Relaxed structures from a DFT study of atomic H adsorbed on Ge(100)-(2×1), with one H on each dimer atom

They can include metastable forms and reference structures, such as a clean host or a free molecule. Learned potentials proposed many of the starting structures, and made any amorphous part.

A slab (Ge56H25, net moment 1 μB), relaxed in r2SCAN+rVV10 with the first 32 atoms held:
81
Lattice="11.3135 0 0 0 11.3135 0 0 0 28" pbc="T T F"
H 3.677 0.849 5.007
H 9.331 0.846 5
H 4.808 1.98 5.007
H 10.467 1.982 5
H 0.846 3.674 5
H 6.505 3.677 5.007
H 1.982 4.811 5
H 7.637 4.808 5.007
H 3.674 6.503 5
H 9.334 6.505 5.007
H 4.811 7.639 5
H 10.465 7.637 5.007
H 0.849 9.334 5.007
H 6.503 9.331 5
H 1.98 10.465 5.007
H 7.639 10.467 5
Ge 2.828 0 5.937
Ge 8.485 0 5.937
Ge 0 2.828 5.937
Ge 5.657 2.828 5.937
Ge 2.828 5.657 5.937
Ge 8.485 5.657 5.937
Ge 0 8.485 5.937
Ge 5.657 8.485 5.937
Ge 1.414 1.414 7.352
Ge 7.071 1.414 7.352
Ge 4.243 4.243 7.352
Ge 9.899 4.243 7.352
Ge 1.414 7.071 7.352
Ge 7.071 7.071 7.352
Ge 4.243 9.899 7.352
Ge 9.899 9.899 7.352
Ge 11.29 0.023 8.757
Ge 2.825 2.843 8.757
Ge 8.511 2.802 8.759
Ge 0.004 5.641 8.759
Ge 5.63 5.684 8.759
Ge 2.851 8.463 8.756
Ge 8.471 8.489 8.758
Ge 5.672 11.309 8.759
Ge 4.268 1.44 10.127
Ge 7.071 4.242 10.076
Ge 9.873 7.045 10.128
Ge 1.413 9.9 10.079
Ge 1.417 4.245 10.209
Ge 7.068 9.896 10.209
Ge 9.901 1.412 10.259
Ge 4.239 7.075 10.258
Ge 2.831 0.002 11.442
Ge 11.311 8.483 11.443
Ge 5.698 2.872 11.507
Ge 8.441 5.615 11.507
Ge 0.033 2.835 11.682
Ge 2.8 5.646 11.684
Ge 5.667 8.513 11.684
Ge 8.479 11.281 11.683
Ge 1.5 1.333 12.996
Ge 7.011 1.459 13.009
Ge 4.287 4.191 13.007
Ge 9.855 4.303 13.008
Ge 7.123 7.026 13.007
Ge 1.331 7.152 12.994
Ge 9.981 9.814 12.996
Ge 4.162 9.983 12.994
Ge 5.122 0.528 14.261
Ge 3.358 2.3 14.261
Ge 10.785 6.191 14.261
Ge 9.014 7.955 14.261
Ge 2.298 9.016 14.25
Ge 0.53 10.783 14.25
Ge 8.487 2.827 14.374
Ge 5.622 5.692 14.383
H 4.657 6.658 15.092
H 9.437 1.878 15.155
H 6.385 4.931 15.474
H 5.491 0.154 15.707
H 2.981 2.664 15.707
H 11.158 5.82 15.707
H 8.647 8.33 15.707
H 2.67 8.645 15.696
H 0.157 11.158 15.694

A slab (Ge56H25, net moment 1 μB), relaxed in r2SCAN+rVV10 with the first 32 atoms held:
81
Lattice="11.3135 0 0 0 11.3135 0 0 0 28" pbc="T T F"
H 3.677 0.849 5.007
H 9.331 0.846 5
H 4.808 1.98 5.007
H 10.467 1.982 5
H 0.846 3.674 5
H 6.505 3.677 5.007
H 1.982 4.811 5
H 7.637 4.808 5.007
H 3.674 6.503 5
H 9.334 6.505 5.007
H 4.811 7.639 5
H 10.465 7.637 5.007
H 0.849 9.334 5.007
H 6.503 9.331 5
H 1.98 10.465 5.007
H 7.639 10.467 5
Ge 2.828 0 5.937
Ge 8.485 0 5.937
Ge 0 2.828 5.937
Ge 5.657 2.828 5.937
Ge 2.828 5.657 5.937
Ge 8.485 5.657 5.937
Ge 0 8.485 5.937
Ge 5.657 8.485 5.937
Ge 1.414 1.414 7.352
Ge 7.071 1.414 7.352
Ge 4.243 4.243 7.352
Ge 9.899 4.243 7.352
Ge 1.414 7.071 7.352
Ge 7.071 7.071 7.352
Ge 4.243 9.899 7.352
Ge 9.899 9.899 7.352
Ge 11.291 0.023 8.759
Ge 2.806 2.849 8.758
Ge 8.509 2.805 8.756
Ge 0.022 5.636 8.759
Ge 5.634 5.68 8.757
Ge 2.851 8.463 8.758
Ge 8.464 8.507 8.758
Ge 5.677 11.291 8.759
Ge 4.24 1.414 10.088
Ge 7.072 4.242 10.078
Ge 9.899 7.072 10.087
Ge 1.414 9.901 10.085
Ge 9.899 1.414 10.254
Ge 1.415 4.241 10.251
Ge 4.242 7.072 10.254
Ge 7.071 9.898 10.252
Ge 5.66 2.83 11.44
Ge 8.484 5.654 11.442
Ge 0.011 8.485 11.451
Ge 2.829 11.303 11.455
Ge 8.483 0.001 11.711
Ge -0.001 2.83 11.713
Ge 2.83 5.653 11.71
Ge 5.66 8.485 11.713
Ge 1.487 1.333 13.013
Ge 6.987 1.498 12.999
Ge 4.329 4.16 12.995
Ge 9.815 4.325 12.999
Ge 7.153 6.985 12.998
Ge 1.337 7.144 13.006
Ge 9.979 9.826 13.007
Ge 4.168 9.976 13.013
Ge 5.126 0.536 14.262
Ge 3.361 2.302 14.255
Ge 7.954 3.359 14.258
Ge 6.188 5.124 14.258
Ge 10.78 6.187 14.259
Ge 9.015 7.952 14.253
Ge 2.305 9.004 14.265
Ge 0.525 10.784 14.294
H 5.512 0.165 15.704
H 2.989 2.695 15.693
H 8.331 2.981 15.701
H 5.809 5.501 15.701
H 11.153 5.809 15.702
H 8.635 8.327 15.695
H 2.691 8.608 15.7
H 2.313 0.007 17.056
H 2.997 0.091 17.337
